Relaxed structures: Fm-3m SrSe(100) on P42/mnm TiO2(100)

2 cells of SrSe(100) on 3 of TiO2(100), with [011] along [010]; the film is strained by +3.8% and +0.4% in the plane and −0.5% along its normal. The learned potential PET-MAD placed the film on the substrate, for up to three pairs of terminations. DFT then relaxed up to 6 Å on each side of the interface, with the rest of the substrate held and the rest of the film rigid, and the same atoms of each slab alone.

The interface (48 O, 12 Se, 12 Sr and 24 Ti atoms), relaxed in r2SCAN+rVV10:
96
Lattice="0 4.5875 0 -8.8722 0 0 0 0 50.4" pbc="T T F"
O -5.917 1.715 7.274
O -2.959 1.715 7.274
O -0.002 1.715 7.274
Ti -7.397 2.211 8.249
Ti -4.44 2.211 8.249
Ti -1.482 2.211 8.249
O -8.87 3.413 9.031
O -5.912 3.413 9.031
O -2.955 3.413 9.031
O -7.392 1.005 9.617
O -4.435 1.005 9.617
O -1.478 1.005 9.617
Ti -5.925 4.555 10.491
Ti -2.967 4.555 10.491
Ti -0.01 4.555 10.491
O -7.394 3.74 11.386
O -4.437 3.74 11.386
O -1.479 3.74 11.386
O -5.914 1.45 11.9
O -2.957 1.45 11.9
O 0.001 1.45 11.9
Ti -7.394 2.294 12.804
Ti -4.436 2.294 12.804
Ti -1.479 2.294 12.804
O -5.915 3.192 13.702
O -2.957 3.192 13.702
O 0 3.192 13.702
O -7.394 0.898 14.2
O -4.436 0.898 14.2
O -1.479 0.898 14.2
Ti -5.915 0 15.098
Ti -2.957 0 15.098
Ti 0 0 15.098
O -7.394 3.689 15.996
O -4.436 3.689 15.996
O -1.479 3.689 15.996
O -5.915 1.396 16.494
O -2.957 1.396 16.494
O 0 1.396 16.494
Ti -7.394 2.294 17.392
Ti -4.436 2.294 17.392
Ti -1.479 2.294 17.392
O -5.915 3.192 18.29
O -2.957 3.192 18.29
O 0 3.192 18.29
O -7.394 0.898 18.788
O -4.436 0.898 18.788
O -1.479 0.898 18.788
Ti -5.915 0 19.686
Ti -2.957 0 19.686
Ti 0 0 19.686
O -7.394 3.735 20.58
O -4.442 3.703 20.561
O -1.473 3.703 20.561
O -8.852 1.433 21.135
O -5.936 1.433 21.135
O -2.957 1.385 21.126
Ti -4.476 2.269 21.952
Ti -1.439 2.27 21.953
Ti -7.394 2.319 22.137
O -2.958 3.317 22.724
O -5.902 3.34 22.879
O -0.013 3.34 22.88
O -4.458 1.124 23.479
O -1.458 1.124 23.479
O -7.394 1.125 23.552
Ti -2.958 4.541 24.026
Ti -5.857 4.544 24.361
Ti -0.059 4.545 24.363
O -4.327 3.817 25.079
O -1.589 3.816 25.079
O -7.394 3.851 25.169
Se -5.255 1.177 27.283
Se -0.657 1.177 27.281
Sr -2.957 3.41 27.251
Sr -7.392 3.421 27.546
Sr -5.164 1.181 30.449
Sr -0.751 1.181 30.449
Se -2.957 3.475 30.414
Se -7.394 3.483 30.548
Se -5.175 1.191 33.571
Se -0.739 1.191 33.571
Sr -7.393 3.485 33.571
Sr -2.957 3.485 33.571
Sr -5.175 1.191 36.682
Sr -0.739 1.191 36.682
Se -7.393 3.485 36.682
Se -2.957 3.485 36.682
Se -5.176 1.193 39.776
Se -0.74 1.193 39.776
Sr -7.387 3.49 39.801
Sr -2.951 3.49 39.801
Sr -5.173 1.193 42.816
Sr -0.737 1.193 42.816
Se -7.393 3.487 42.898
Se -2.957 3.487 42.898

The strained slab of Fm-3m SrSe(100) alone (12 Se and 12 Sr atoms), relaxed in r2SCAN+rVV10:
24
Lattice="0 4.5875 0 -8.8722 0 0 0 0 28.8" pbc="T T F"
Se -5.178 1.321 6.629
Se -0.741 1.319 6.629
Sr -7.395 3.613 6.712
Sr -2.959 3.614 6.709
Sr -5.179 1.32 9.723
Sr -0.744 1.317 9.723
Se -7.398 3.615 9.752
Se -2.963 3.615 9.75
Se -5.179 1.316 12.845
Se -0.743 1.316 12.845
Sr -7.397 3.61 12.845
Sr -2.961 3.61 12.845
Sr -5.179 1.316 15.956
Sr -0.743 1.316 15.956
Se -7.397 3.61 15.956
Se -2.961 3.61 15.956
Se -5.18 1.319 19.049
Se -0.744 1.319 19.049
Sr -7.391 3.615 19.074
Sr -2.955 3.615 19.074
Sr -5.177 1.319 22.09
Sr -0.741 1.319 22.09
Se -7.397 3.613 22.171
Se -2.96 3.613 22.171
